Relaxed structures from a DFT study of these cases:
- tricarbonyl(trimethylenemethane)ruthenium adsorbed on a full inhibitor layer of trimethoxy(propyl)silane (bound by Si(nPr)(OMe)3 + H* → SiC5H13O2* + CH4O; 2.0 per nm²) on amorphous TiO2 with 4.1 OH per nm²
- the reaction [C5H13O2Si]* + Ru(tmm)(CO)3 → [C5H13O2Si]Ru(tmm)(CO)2* + CO (Ru(tmm)(CO)3 = tricarbonyl(trimethylenemethane)ruthenium) at a full inhibitor layer of trimethoxy(propyl)silane (bound by Si(nPr)(OMe)3 + H* → SiC5H13O2* + CH4O; 2.0 per nm²) on amorphous TiO2 with 4.1 OH per nm²
- the reaction Ru(tmm)(CO)3 → Ru(tmm)(CO)2* + CO (Ru(tmm)(CO)3 = tricarbonyl(trimethylenemethane)ruthenium) at a full inhibitor layer of trimethoxy(propyl)silane (bound by Si(nPr)(OMe)3 + H* → SiC5H13O2* + CH4O; 2.0 per nm²) on amorphous TiO2 with 4.1 OH per nm²
- the reaction O-H* + Ru(tmm)(CO)3 → O-Ru(CO)3(tmm·H)* (Ru(tmm)(CO)3 = tricarbonyl(trimethylenemethane)ruthenium) at a full inhibitor layer of trimethoxy(propyl)silane (bound by Si(nPr)(OMe)3 + H* → SiC5H13O2* + CH4O; 2.0 per nm²) on amorphous TiO2 with 4.1 OH per nm²
- tricarbonyl(trimethylenemethane)ruthenium adsorbed on a full inhibitor layer of trimethoxy(propyl)silane (bound by Si(nPr)(OMe)3 + H* → SiC5H13O2* + CH4O; 2.0 per nm²), less one molecule per cell, on amorphous TiO2 with 4.1 OH per nm²
- the reaction O-H* + Ru(tmm)(CO)3 → O-Ru(CO)3(tmm·H)* (Ru(tmm)(CO)3 = tricarbonyl(trimethylenemethane)ruthenium) at a full inhibitor layer of trimethoxy(propyl)silane (bound by Si(nPr)(OMe)3 + H* → SiC5H13O2* + CH4O; 2.0 per nm²), less one molecule per cell, on amorphous TiO2 with 4.1 OH per nm²
- the reaction Ru(tmm)(CO)3 → Ru(tmm)(CO)2* + CO (Ru(tmm)(CO)3 = tricarbonyl(trimethylenemethane)ruthenium) at a full inhibitor layer of trimethoxy(propyl)silane (bound by Si(nPr)(OMe)3 + H* → SiC5H13O2* + CH4O; 2.0 per nm²), less one molecule per cell, on amorphous TiO2 with 4.1 OH per nm²
- the reaction [C5H13O2Si]* + Ru(tmm)(CO)3 → [C5H13O2Si]Ru(tmm)(CO)2* + CO (Ru(tmm)(CO)3 = tricarbonyl(trimethylenemethane)ruthenium) at a full inhibitor layer of trimethoxy(propyl)silane (bound by Si(nPr)(OMe)3 + H* → SiC5H13O2* + CH4O; 2.0 per nm²), less one molecule per cell, on amorphous TiO2 with 4.1 OH per nm²

They can include metastable forms and reference structures, such as a clean host or a free molecule. Learned potentials proposed many of the starting structures, and made any amorphous part.

A slab (C17H36O82RuSi2Ti36), relaxed in r2SCAN+rVV10 with the first 47 atoms held:
174
Lattice="13 0 0 -6.5 11.2583 0 0 0 30" pbc="T T F"
O 7.145 3.862 6
O -3.152 5.491 6.403
O 4.19 3.112 6.476
O 3.922 0.177 6.751
Ti 8.773 4.061 6.781
O -2.293 8.465 6.923
O 9.6 2.466 7.042
Ti 5.65 3.967 7.07
Ti -2.344 6.75 7.475
Ti 3.905 1.723 7.724
O 5.365 5.664 7.66
Ti -2.189 10.043 7.885
O -0.652 6.258 7.987
Ti 9.406 1.253 8.396
O 8.118 4.448 8.43
O 4.618 8.38 8.356
O 4.009 11.092 8.418
O 5.609 2.754 8.466
O 7.615 0.843 8.588
O 2.293 1.978 8.579
O -0.467 9.516 8.633
O -3.709 9.711 8.83
Ti 5.281 6.845 9.042
O 4.681 0.531 9.054
O -3.212 6.684 9.059
O 7.301 7.459 9.077
O 1.489 4.777 9.332
O 6.505 10.214 9.357
Ti 4.756 9.804 9.48
Ti 6.247 1.338 9.596
Ti 8.244 5.801 9.605
Ti 0.101 5.889 9.558
Ti -5.105 9.102 9.731
O 9.809 2.031 9.945
O 3.756 6.204 9.909
Ti 1.299 1.832 10.098
Ti 0.307 9.35 10.187
O 2.165 9.78 10.227
O -0.526 1.768 10.281
O 6.402 5.481 10.282
O 0.693 7.411 10.531
Ti 2.87 4.807 10.566
O -1.097 5.112 10.661
O 4.293 3.589 10.766
O 5.373 8.192 10.752
O -0.17 11.157 10.923
O 1.778 0.325 10.963
O 6.784 2.575 11.057
Ti 10.989 1.416 11.201
O 8.892 5.048 11.16
O 1.813 3.075 11.347
O -1.376 8.985 11.307
O 4.389 10.709 11.296
Ti 5.811 4.257 11.439
O -4.382 8.71 11.4
Ti -2.457 4.949 11.829
Ti 2.65 10.136 11.968
O 8.759 0.719 12.147
O 10.691 3.058 12.128
O 1.972 5.529 12.094
Ti 1.517 7.298 12.29
O 3.122 8.139 12.35
Ti -2.865 8.562 12.317
O 4.713 5.596 12.371
Ti 5.076 7.511 12.376
O 0.921 9.353 12.424
O -2.428 6.764 12.526
Ti -0.766 10.421 12.625
Ti 2.108 0.047 12.73
Ti 7.441 1.846 12.668
O -2.722 10.564 12.764
O 6.826 7.026 12.967
O 11.887 1.187 13.081
Ti 1.857 3.344 13.212
O 6.346 3.874 13.308
O -5.709 10.278 13.401
O 6.23 0.76 13.453
O 2.051 1.593 13.625
O 5.38 8.899 13.615
O -2.212 4.752 13.772
O 0.442 6.847 13.821
Ti -1.457 2.99 13.855
O 0.252 3.702 13.935
H 0.175 5.915 13.894
Ti 5.331 10.787 13.933
O -3.775 8.172 14.046
Ti 7.306 8.366 14.041
O 8.39 2.592 14.099
O -1.094 9.242 14.082
O 3.47 10.551 14.083
O 3.275 3.936 14.18
Ti 4.769 4.922 14.186
Ti -2.926 6.426 14.417
O 4.282 6.617 14.666
H 7.076 0.326 15.004
Ti 7.489 4.14 15.048
O 8.563 5.571 15.037
O 1.515 8.732 15.212
Ti -0.295 8.197 15.26
O 10.78 2.448 15.362
O -1.634 6.858 15.539
O 7.842 0.298 15.604
O 5.927 11.171 15.601
O 5.885 4.688 15.667
O 6.781 7.896 15.701
Ti 9.059 1.834 15.753
Ti 2.656 9.97 15.759
O -4.589 10.488 15.915
H 0.717 2.493 16.011
H -2.532 10.599 16.049
Ti 5.029 7.519 16.086
H 3.136 1.995 16.169
O 4.116 9.036 16.327
O 8.137 3.141 16.514
H -3.247 9.047 16.513
Si 0.718 0.112 16.612
C -3.37 10.13 16.566
H 10.884 0.401 16.705
H 2.343 4.358 16.693
O 9.915 0.414 16.781
C 1.092 1.91 16.856
O -0.499 8.973 16.92
C 2.576 2.236 17.078
H -2.579 4.673 17.223
C 2.791 3.699 17.443
H 3.853 3.945 17.504
H -3.362 10.438 17.616
H 5.452 0.568 17.704
H 0.512 2.238 17.728
O 4.803 6.661 17.661
H 0.415 6.287 17.763
O 1.893 9.65 17.801
H 2.988 1.606 17.873
H -1.708 3.184 17.855
H 5.316 5.867 17.857
H 7.491 8.826 17.959
C -2.121 4.164 18.063
H 2.059 6.893 18.125
O -6.125 10.818 18.105
H 7.064 0.921 18.272
Si 0.332 9.216 18.281
H 2.333 3.929 18.408
C 1.07 6.685 18.547
H 5.817 9.078 18.486
C 6.06 0.652 18.612
H -2.708 6.701 18.596
C 6.835 9.468 18.552
O 6.975 5.006 18.675
H 3.588 10.408 18.702
H 3.386 8.635 18.837
C 2.881 9.601 18.864
H 5.459 2.709 18.955
C 7.977 4.707 19.144
C -1.566 4.94 19.124
O 0.497 7.846 19.147
H 1.173 5.924 19.319
C -0.392 10.552 19.327
C -2.266 6.15 19.419
C 5.511 1.763 19.496
H 7.152 9.446 19.595
H -1.401 10.248 19.634
H 2.392 9.74 19.828
H 4.506 1.523 19.854
Ru 9.646 4.253 19.939
C 9.288 2.384 20.104
H -0.7 3.209 20.106
O 9.076 1.262 20.198
C -1.135 4.189 20.263
H -1.955 6.735 20.275
H 0.186 10.641 20.254
H 6.145 1.91 20.375
H -0.804 4.724 21.145
C 9.168 4.74 21.726
O 8.91 5.055 22.795

A slab (C17H36O82RuSi2Ti36), relaxed in r2SCAN+rVV10 with the first 47 atoms held:
174
Lattice="13 0 0 -6.5 11.2583 0 0 0 30" pbc="T T F"
O 7.145 3.862 6
O -3.152 5.491 6.403
O 4.19 3.112 6.476
O 3.922 0.177 6.751
Ti 8.773 4.061 6.781
O -2.293 8.465 6.923
O 9.6 2.466 7.042
Ti 5.65 3.967 7.07
Ti -2.344 6.75 7.475
Ti 3.905 1.723 7.724
O 5.365 5.664 7.66
Ti -2.189 10.043 7.885
O -0.652 6.258 7.987
Ti 9.406 1.253 8.396
O 8.118 4.448 8.43
O 4.618 8.38 8.356
O 4.009 11.092 8.418
O 5.609 2.754 8.466
O 7.615 0.843 8.588
O 2.293 1.978 8.579
O -0.467 9.516 8.633
O -3.709 9.711 8.83
Ti 5.281 6.845 9.042
O 4.681 0.531 9.054
O -3.212 6.684 9.059
O 7.301 7.459 9.077
O 1.489 4.777 9.332
O 6.505 10.214 9.357
Ti 4.756 9.804 9.48
Ti 6.247 1.338 9.596
Ti 8.244 5.801 9.605
Ti 0.101 5.889 9.558
Ti -5.105 9.102 9.731
O 9.809 2.031 9.945
O 3.756 6.204 9.909
Ti 1.299 1.832 10.098
Ti 0.307 9.35 10.187
O 2.165 9.78 10.227
O -0.526 1.768 10.281
O 6.402 5.481 10.282
O 0.693 7.411 10.531
Ti 2.87 4.807 10.566
O -1.097 5.112 10.661
O 4.293 3.589 10.766
O 5.373 8.192 10.752
O -0.17 11.157 10.923
O 1.778 0.325 10.963
O 6.785 2.575 11.058
Ti 10.99 1.414 11.202
O 8.894 5.048 11.16
O 1.816 3.074 11.345
O -1.373 8.985 11.305
O 4.391 10.706 11.302
Ti 5.809 4.258 11.44
O -4.386 8.7 11.395
Ti -2.456 4.946 11.829
Ti 2.649 10.125 11.97
O 10.686 3.058 12.131
O 1.967 5.526 12.097
O 8.76 0.711 12.152
Ti 1.507 7.294 12.295
Ti -2.867 8.561 12.307
O 4.703 5.585 12.378
Ti 5.074 7.5 12.37
O 3.115 8.128 12.352
O 0.92 9.351 12.425
O -2.423 6.765 12.52
Ti -0.769 10.424 12.624
Ti 2.107 0.05 12.731
Ti 7.445 1.84 12.664
O -2.724 10.56 12.756
O 6.824 7.02 12.948
O 11.885 1.189 13.076
Ti 1.861 3.349 13.211
O 6.343 3.875 13.311
O -5.724 10.275 13.367
O 6.227 0.764 13.45
O 2.058 1.598 13.621
O 5.372 8.886 13.608
O -2.205 4.755 13.777
O 0.432 6.856 13.831
Ti -1.455 2.99 13.855
O 0.255 3.701 13.922
H 0.17 5.923 13.913
Ti 5.324 10.777 13.911
O -3.774 8.178 14.03
Ti 7.305 8.368 14.014
O 8.387 2.589 14.099
O -1.082 9.263 14.091
O 3.467 10.525 14.091
O 3.268 3.943 14.201
Ti 4.774 4.904 14.195
Ti -2.933 6.43 14.403
O 4.316 6.607 14.687
H 7.093 0.323 14.979
Ti 7.497 4.125 15.044
O 8.535 5.579 14.988
O 1.51 8.727 15.248
Ti -0.304 8.212 15.275
O 10.784 2.422 15.353
O -1.67 6.903 15.539
O 7.855 0.296 15.585
O 5.918 11.128 15.579
O 5.878 4.625 15.687
O 6.797 7.92 15.681
Ti 9.07 1.828 15.753
Ti 2.661 9.963 15.777
O -4.565 10.539 15.851
H 0.698 2.455 15.975
H -2.514 10.736 15.964
Ti 5.05 7.525 16.092
O 4.101 9.012 16.387
H -3.16 9.152 16.422
H 3.103 2.049 16.471
O 8.174 3.156 16.515
C -3.326 10.227 16.486
Si 0.71 0.086 16.587
H 10.88 0.393 16.748
O 9.911 0.407 16.787
H 2.225 4.383 16.764
C 0.984 1.89 16.865
O -0.526 8.995 16.932
O -0.978 4.503 17.007
C 2.405 2.286 17.282
H 8.656 6.288 17.346
H 5.553 0.77 17.486
H 5.264 5.636 17.486
H -3.32 10.525 17.54
H 0.277 2.193 17.646
C 2.505 3.767 17.623
O 4.949 6.543 17.614
H 7.654 8.794 17.848
O 1.847 9.714 17.819
H 3.517 4.046 17.924
C -1.683 4.683 17.891
H 0.496 6.471 17.977
H 7.166 1.024 18.102
H 2.719 1.692 18.147
O -6.098 10.733 18.062
H -2.481 7.617 18.282
Si 0.263 9.362 18.29
C 6.132 0.856 18.413
H 1.83 4.019 18.447
C 8.444 5.946 18.35
H 7.533 5.372 18.473
C 7.024 9.389 18.511
H 5.752 2.977 18.612
H 2.055 7.047 18.618
H 6.039 8.918 18.567
H 3.753 9.676 18.605
C 1 6.88 18.859
C 2.754 9.95 18.929
C 5.656 2.064 19.207
C -0.455 10.799 19.2
H 2.729 11.003 19.202
C -2.759 7.264 19.269
O 0.37 8.083 19.296
Ru -2.801 5.026 19.404
H 4.609 1.962 19.504
C 8.945 6.69 19.462
H 7.462 9.399 19.51
H -1.495 10.573 19.463
C 9.478 3.266 19.557
O 9.018 2.221 19.66
H 0.933 6.152 19.665
H 2.456 9.326 19.773
H 6.25 2.188 20.115
H -2.256 7.734 20.104
H 0.077 10.902 20.154
C -1.421 4.822 20.708
C 8.736 6.079 20.739
H 7.819 5.528 20.906
O -0.606 4.729 21.508
H 9.191 6.528 21.613

A slab (C10H30O79Si2Ti36), relaxed in r2SCAN+rVV10 with the first 47 atoms held:
157
Lattice="13 0 0 -6.5 11.2583 0 0 0 30" pbc="T T F"
O 7.145 3.862 6
O -3.152 5.491 6.403
O 4.19 3.112 6.476
O 3.922 0.177 6.751
Ti 8.773 4.061 6.781
O -2.293 8.465 6.923
O 9.6 2.466 7.042
Ti 5.65 3.967 7.07
Ti -2.344 6.75 7.475
Ti 3.905 1.723 7.724
O 5.365 5.664 7.66
Ti -2.189 10.043 7.885
O -0.652 6.258 7.987
Ti 9.406 1.253 8.396
O 8.118 4.448 8.43
O 4.618 8.38 8.356
O 4.009 11.092 8.418
O 5.609 2.754 8.466
O 7.615 0.843 8.588
O 2.293 1.978 8.579
O -0.467 9.516 8.633
O -3.709 9.711 8.83
Ti 5.281 6.845 9.042
O 4.681 0.531 9.054
O -3.212 6.684 9.059
O 7.301 7.459 9.077
O 1.489 4.777 9.332
O 6.505 10.214 9.357
Ti 4.756 9.804 9.48
Ti 6.247 1.338 9.596
Ti 8.244 5.801 9.605
Ti 0.101 5.889 9.558
Ti -5.105 9.102 9.731
O 9.809 2.031 9.945
O 3.756 6.204 9.909
Ti 1.299 1.832 10.098
Ti 0.307 9.35 10.187
O 2.165 9.78 10.227
O -0.526 1.768 10.281
O 6.402 5.481 10.282
O 0.693 7.411 10.531
Ti 2.87 4.807 10.566
O -1.097 5.112 10.661
O 4.293 3.589 10.766
O 5.373 8.192 10.752
O -0.17 11.157 10.923
O 1.778 0.325 10.963
O 6.78 2.567 11.063
Ti 10.99 1.418 11.202
O 8.891 5.049 11.161
O 1.815 3.086 11.329
O -1.39 8.992 11.27
O 4.387 10.708 11.309
Ti 5.811 4.255 11.439
O -4.366 8.703 11.397
Ti -2.461 4.956 11.832
Ti 2.641 10.131 11.969
O 10.685 3.065 12.124
O 1.968 5.515 12.103
O 8.748 0.717 12.151
Ti 1.501 7.293 12.293
O 3.106 8.126 12.35
Ti -2.844 8.565 12.321
O 4.704 5.573 12.384
Ti 5.062 7.493 12.364
O 0.91 9.352 12.415
O -2.425 6.763 12.538
Ti -0.782 10.434 12.599
Ti 2.087 0.059 12.739
Ti 7.436 1.844 12.678
O -2.728 10.595 12.745
O 6.816 7.02 12.932
O 11.859 1.193 13.086
Ti 1.84 3.399 13.191
O 6.356 3.859 13.309
O -5.773 10.266 13.305
O 6.235 0.743 13.467
O 2.006 1.637 13.57
O 5.339 8.874 13.61
O -2.261 4.745 13.783
O 0.438 6.834 13.82
Ti -1.475 2.997 13.854
O 0.222 3.743 13.895
H 0.175 5.9 13.897
Ti 5.306 10.769 13.899
O -3.785 8.178 14.045
Ti 7.303 8.378 13.979
O -1.156 9.153 13.97
O 8.394 2.572 14.12
O 3.443 10.532 14.09
O 3.258 3.94 14.202
Ti 4.776 4.885 14.2
Ti -2.949 6.432 14.428
O 4.331 6.587 14.696
H 7.091 0.336 15.001
O 8.518 5.589 15.019
Ti 7.506 4.117 15.061
Ti -0.342 8.21 15.228
O 1.467 8.743 15.199
O 10.797 2.44 15.379
O -1.64 6.856 15.545
H -2.526 10.283 15.487
O 7.831 0.303 15.635
O -4.494 10.805 15.616
O 5.926 11.125 15.564
O 5.878 4.584 15.687
O 6.797 7.981 15.657
Ti 9.085 1.827 15.774
Ti 2.631 9.955 15.761
H 0.732 2.534 15.87
H 3.692 0.713 15.972
Ti 5.061 7.55 16.073
C -3.15 10.937 16.088
O 4.062 9.005 16.381
Si 0.761 0.186 16.483
O 8.194 3.152 16.535
H 10.868 0.341 16.773
O 9.899 0.379 16.804
C 0.922 1.998 16.803
O -0.625 9.154 16.786
H -0.305 4.514 17.045
H 1.97 2.216 17.051
H -3.069 10.638 17.135
H 5.388 5.687 17.514
O 5.025 6.58 17.6
H 5.577 0.694 17.697
H -1.023 2.236 17.728
H -4.918 8.915 17.665
O 1.748 9.643 17.778
C 0.01 2.549 17.907
O -5.855 10.76 17.949
C 0.054 4.07 17.979
H 1.075 4.424 18.145
Si 0.089 9.771 18.095
H 6.481 8.855 18.424
C 7.411 9.426 18.36
C 6.166 0.27 18.518
H 7.108 0.83 18.502
H -0.829 7.021 18.583
H 3.597 9.398 18.638
H -0.573 4.449 18.789
H 0.301 2.114 18.866
C 2.625 9.792 18.919
H 0.894 7.107 19.018
H 3.4 0.529 19.127
H 2.719 10.846 19.181
C -0.115 7.417 19.31
H -5.132 9.464 19.349
O -0.214 8.836 19.397
H -2.537 10.187 19.625
H 2.219 9.229 19.759
C 5.446 0.495 19.857
C -2.492 11.253 19.861
H 5.455 1.565 20.085
H -0.337 7.003 20.293
H 6.003 0.003 20.658
H 3.543 0.137 20.838

A slab (C17H36O82RuSi2Ti36), relaxed in r2SCAN+rVV10 with the first 47 atoms held:
174
Lattice="13 0 0 -6.5 11.2583 0 0 0 30" pbc="T T F"
O 7.145 3.862 6
O -3.152 5.491 6.403
O 4.19 3.112 6.476
O 3.922 0.177 6.751
Ti 8.773 4.061 6.781
O -2.293 8.465 6.923
O 9.6 2.466 7.042
Ti 5.65 3.967 7.07
Ti -2.344 6.75 7.475
Ti 3.905 1.723 7.724
O 5.365 5.664 7.66
Ti -2.189 10.043 7.885
O -0.652 6.258 7.987
Ti 9.406 1.253 8.396
O 8.118 4.448 8.43
O 4.618 8.38 8.356
O 4.009 11.092 8.418
O 5.609 2.754 8.466
O 7.615 0.843 8.588
O 2.293 1.978 8.579
O -0.467 9.516 8.633
O -3.709 9.711 8.83
Ti 5.281 6.845 9.042
O 4.681 0.531 9.054
O -3.212 6.684 9.059
O 7.301 7.459 9.077
O 1.489 4.777 9.332
O 6.505 10.214 9.357
Ti 4.756 9.804 9.48
Ti 6.247 1.338 9.596
Ti 8.244 5.801 9.605
Ti 0.101 5.889 9.558
Ti -5.105 9.102 9.731
O 9.809 2.031 9.945
O 3.756 6.204 9.909
Ti 1.299 1.832 10.098
Ti 0.307 9.35 10.187
O 2.165 9.78 10.227
O -0.526 1.768 10.281
O 6.402 5.481 10.282
O 0.693 7.411 10.531
Ti 2.87 4.807 10.566
O -1.097 5.112 10.661
O 4.293 3.589 10.766
O 5.373 8.192 10.752
O -0.17 11.157 10.923
O 1.778 0.325 10.963
O 6.783 2.573 11.039
Ti 10.99 1.415 11.201
O 8.897 5.046 11.16
O 1.812 3.082 11.34
O -1.391 8.994 11.286
O 4.386 10.708 11.294
Ti 5.812 4.256 11.436
O -4.381 8.713 11.405
Ti -2.455 4.953 11.834
Ti 2.648 10.136 11.969
O 8.75 0.715 12.138
O 10.705 3.059 12.128
O 1.975 5.52 12.105
Ti 1.51 7.295 12.29
Ti -2.861 8.568 12.329
O 4.707 5.593 12.391
Ti 5.073 7.514 12.371
O 3.118 8.131 12.362
O 0.915 9.354 12.421
O -2.431 6.766 12.534
Ti -0.778 10.427 12.603
Ti 2.091 0.051 12.739
Ti 7.428 1.844 12.654
O -2.731 10.586 12.757
O 6.806 7.004 12.984
O 11.88 1.174 13.095
Ti 1.863 3.376 13.208
O 6.387 3.852 13.271
O -5.722 10.268 13.415
O 6.227 0.754 13.453
O 2.046 1.62 13.59
O 5.364 8.89 13.615
O -2.219 4.75 13.78
O 0.422 6.849 13.799
Ti -1.454 2.99 13.858
O 0.253 3.707 13.937
H 0.193 5.91 13.908
Ti 7.296 8.351 14.05
O -1.144 9.179 14.002
Ti 5.328 10.776 13.951
O 8.418 2.565 14.076
O -3.778 8.177 14.058
O 3.46 10.548 14.093
O 3.281 3.932 14.208
Ti 4.772 4.928 14.198
Ti -2.918 6.437 14.428
O 4.288 6.566 14.791
H 7.072 0.334 14.995
Ti 7.532 4.124 14.989
O 8.556 5.592 15.013
Ti -0.329 8.216 15.239
O 1.474 8.719 15.228
O 10.795 2.44 15.371
O 7.816 0.301 15.623
O 5.927 4.604 15.631
O -1.617 6.852 15.56
H -2.497 10.547 15.591
O 5.92 11.152 15.631
Ti 9.071 1.817 15.734
O 6.799 7.955 15.724
Ti 2.645 9.95 15.763
O -4.495 10.914 15.795
H 0.601 2.61 16.12
H 3.609 0.926 16.17
Ti 5.05 7.517 16.197
C -3.157 11.123 16.237
O 4.063 9.033 16.376
O 8.174 3.142 16.489
O 1.813 5.513 16.497
Si 0.703 0.219 16.615
H 10.862 0.332 16.716
O 9.893 0.385 16.778
O -0.624 9.142 16.818
C 0.729 2.026 17.036
H -0.833 4.348 17.218
C 2.571 5.392 17.339
H -3.024 10.774 17.265
H 1.724 2.292 17.421
H 5.586 3.436 17.415
H 7.065 5.422 17.6
O 4.915 6.699 17.724
H -4.935 8.943 17.718
H 11.696 1.949 17.784
O 1.762 9.648 17.804
H 5.551 0.62 17.91
C -0.352 2.406 18.063
Si 0.107 9.692 18.138
O -5.95 10.737 18.057
C -0.574 3.908 18.185
H -0.608 6.983 18.258
C 5.239 3.607 18.424
C 7.373 9.406 18.426
H 6.466 8.795 18.468
H 7.116 0.746 18.65
H 0.321 4.415 18.55
C 6.186 0.166 18.679
C 7.113 5.291 18.676
Ru 3.797 5.34 18.832
H 3.557 9.371 18.767
H 4.741 2.773 18.905
H -1.385 4.131 18.883
H 7.991 4.674 18.896
C 2.631 9.922 18.927
H -0.087 1.981 19.034
H 2.85 10.987 18.972
C 5.928 4.557 19.212
H 7.236 6.262 19.155
C -0.608 7.34 19.291
H 3.454 0.444 19.404
O -0.18 8.691 19.396
H -5.173 9.432 19.419
C 2.799 4.03 19.712
H -1.626 7.254 19.68
H -2.508 10.051 19.722
H 2.151 9.588 19.846
H 0.047 6.708 19.892
C 2.979 6.678 19.927
C 5.523 0.29 20.059
C -2.428 11.086 20.064
O 2.204 3.211 20.247
H 5.573 1.333 20.393
C 5.37 4.964 20.442
O 2.516 7.325 20.747
H -0.411 10.968 20.793
H 5.823 5.804 20.953
H 4.868 4.251 21.086
H -2.862 11.14 21.065

A slab (C17H36O82RuSi2Ti36), relaxed in r2SCAN+rVV10 with the first 47 atoms held:
174
Lattice="13 0 0 -6.5 11.2583 0 0 0 30" pbc="T T F"
O 7.145 3.862 6
O -3.152 5.491 6.403
O 4.19 3.112 6.476
O 3.922 0.177 6.751
Ti 8.773 4.061 6.781
O -2.293 8.465 6.923
O 9.6 2.466 7.042
Ti 5.65 3.967 7.07
Ti -2.344 6.75 7.475
Ti 3.905 1.723 7.724
O 5.365 5.664 7.66
Ti -2.189 10.043 7.885
O -0.652 6.258 7.987
Ti 9.406 1.253 8.396
O 8.118 4.448 8.43
O 4.618 8.38 8.356
O 4.009 11.092 8.418
O 5.609 2.754 8.466
O 7.615 0.843 8.588
O 2.293 1.978 8.579
O -0.467 9.516 8.633
O -3.709 9.711 8.83
Ti 5.281 6.845 9.042
O 4.681 0.531 9.054
O -3.212 6.684 9.059
O 7.301 7.459 9.077
O 1.489 4.777 9.332
O 6.505 10.214 9.357
Ti 4.756 9.804 9.48
Ti 6.247 1.338 9.596
Ti 8.244 5.801 9.605
Ti 0.101 5.889 9.558
Ti -5.105 9.102 9.731
O 9.809 2.031 9.945
O 3.756 6.204 9.909
Ti 1.299 1.832 10.098
Ti 0.307 9.35 10.187
O 2.165 9.78 10.227
O -0.526 1.768 10.281
O 6.402 5.481 10.282
O 0.693 7.411 10.531
Ti 2.87 4.807 10.566
O -1.097 5.112 10.661
O 4.293 3.589 10.766
O 5.373 8.192 10.752
O -0.17 11.157 10.923
O 1.778 0.325 10.963
O 6.782 2.571 11.041
Ti 10.989 1.415 11.202
O 8.898 5.045 11.159
O 1.812 3.08 11.342
O -1.392 8.994 11.278
O 4.386 10.707 11.297
Ti 5.813 4.256 11.435
O -4.375 8.72 11.404
Ti -2.455 4.952 11.834
Ti 2.647 10.134 11.968
O 8.751 0.716 12.136
O 10.706 3.06 12.128
O 1.975 5.522 12.102
Ti 1.507 7.293 12.292
Ti -2.853 8.569 12.33
O 4.71 5.592 12.392
Ti 5.073 7.511 12.37
O 3.114 8.13 12.362
O 0.913 9.356 12.42
O -2.433 6.765 12.534
Ti -0.778 10.431 12.599
Ti 2.087 0.045 12.736
Ti 7.432 1.844 12.656
O -2.729 10.593 12.754
O 6.807 7.01 12.977
O 11.874 1.174 13.097
Ti 1.86 3.364 13.208
O 6.395 3.855 13.27
O -5.734 10.264 13.404
O 6.232 0.752 13.455
O 2.03 1.609 13.595
O 5.353 8.885 13.622
O -2.226 4.748 13.783
O 0.424 6.844 13.806
Ti -1.454 2.991 13.86
O 0.251 3.708 13.939
H 0.191 5.905 13.91
Ti 5.319 10.772 13.948
Ti 7.294 8.355 14.047
O -1.159 9.161 13.979
O 8.42 2.562 14.082
O -3.783 8.177 14.057
O 3.451 10.547 14.095
O 3.294 3.913 14.186
Ti 4.778 4.916 14.199
Ti -2.927 6.437 14.428
O 4.293 6.551 14.797
H 7.072 0.345 14.998
Ti 7.533 4.119 14.992
O 8.545 5.597 15.014
Ti -0.343 8.218 15.233
O 1.46 8.724 15.228
O 10.801 2.439 15.376
H -2.515 10.547 15.518
O 7.813 0.311 15.63
O 5.922 4.572 15.638
O -1.627 6.854 15.563
O 5.911 11.143 15.629
Ti 9.078 1.819 15.742
O 6.795 7.959 15.722
Ti 2.632 9.954 15.764
O -4.511 10.875 15.788
H 0.636 2.596 16.146
H 3.592 0.867 16.241
Ti 5.047 7.523 16.192
C -3.166 11.06 16.223
O 4.043 9.029 16.383
O 8.188 3.149 16.495
O 1.988 5.257 16.545
Si 0.697 0.191 16.614
H 10.859 0.326 16.726
O 9.891 0.383 16.786
O -0.645 9.171 16.795
C 0.753 1.993 17.052
H -3.012 10.626 17.213
H 1.753 2.23 17.442
H -0.662 4.396 17.358
C 2.738 5.201 17.4
H 5.857 3.438 17.525
H 7.173 5.55 17.541
O 4.942 6.7 17.718
H -4.983 8.896 17.736
H 11.711 1.998 17.772
O 1.734 9.667 17.8
H 5.507 0.605 17.977
C -0.315 2.38 18.089
Si 0.078 9.684 18.135
O -5.966 10.711 18.055
C -0.446 3.882 18.299
C 7.325 9.375 18.433
C 5.527 3.647 18.532
H 0.593 6.875 18.493
H -1.175 6.99 18.505
H 6.406 8.783 18.465
C 7.272 5.473 18.619
H 0.474 4.307 18.708
C 6.107 0.115 18.753
H 7.029 0.705 18.81
H 8.197 4.925 18.828
H 3.527 9.36 18.756
Ru 3.965 5.292 18.888
C 2.604 9.912 18.929
H -0.088 1.884 19.036
H -1.253 4.111 19
H 7.351 6.471 19.046
H 2.829 10.974 18.996
H 5.106 2.811 19.078
C -0.27 7.223 19.072
C 6.16 4.692 19.24
O -0.186 8.616 19.347
H 3.333 0.28 19.35
H -5.234 9.396 19.432
H -2.598 9.886 19.619
C 3.069 3.938 19.809
H 2.123 9.56 19.841
C 3.048 6.603 19.936
H -0.287 6.688 20.022
C -2.567 10.906 20.01
C 5.369 0.148 20.101
O 2.528 3.091 20.358
H 5.369 1.173 20.491
C 5.602 5.129 20.461
O 2.532 7.25 20.724
H -0.584 10.806 20.832
H 6.004 6.029 20.91
H -3.049 10.903 20.989
H 5.175 4.417 21.158
